Relaxed surfaces of ZnOH2 (P21)

Miller indices refer to the conventional cell with roughly a = 4.8 Å, b = 5.0 Å, c = 8.1 Å, beta = 90.5°. A slab's termination, or an adsorbate's site, needn't be the most stable one. Unless it was free, the lattice is the bulk crystal's, which may come from another functional.

A (10-1) slab (24 H, 12 O and 12 Zn atoms), relaxed in r2SCAN+rVV10:
48
Lattice="4.8989 0 0 0 9.3245 0 0 0 25.4748" pbc="T T F"
H 4.175 2.766 6.821
H 0.76 8.75 7.189
O 0.603 8.494 8.103
Zn 4.046 2.377 8.3
H 0.038 5.533 8.27
Zn 1.079 6.718 8.601
H 3.783 9.265 8.674
O 3.287 0.688 9.035
H 2.628 6.655 9.034
H 1.464 2.826 9.342
Zn 1.465 0.393 9.479
O 0.742 2.192 9.529
O 3.014 3.701 9.485
Zn 3.73 5.445 9.472
H 3.071 3.437 10.43
H 1.077 8.652 10.703
H 4.435 6.044 10.854
H 0.585 2.145 11.152
H 3.704 8.891 12.045
O 0.502 1.911 12.122
Zn 0.425 9.283 12.114
O 3.269 3.483 12.195
H 3.981 2.799 12.254
Zn 4.115 5.25 12.301
Zn 1.665 3.051 13.174
H 1.531 5.502 13.221
O 0.819 4.817 13.28
O 2.951 6.39 13.353
Zn 2.875 8.342 13.361
H 1.254 8.734 13.43
H 3.035 6.155 14.323
H 1.985 2.257 14.621
H 3.526 8.973 14.771
H 0.621 4.864 15.044
O 3.192 6.109 15.946
Zn 1.28 2.856 16.003
O 0.565 4.6 15.99
Zn 3.914 7.907 15.996
H 3.914 5.474 16.133
H 0.178 1.646 16.441
O 0.838 7.613 16.44
H 1.334 8.36 16.801
Zn 3.528 1.583 16.873
H 2.488 2.767 17.205
Zn 1.596 5.924 17.174
O 3.052 9.131 17.371
H 3.21 8.875 18.286
H 1.726 5.534 18.654
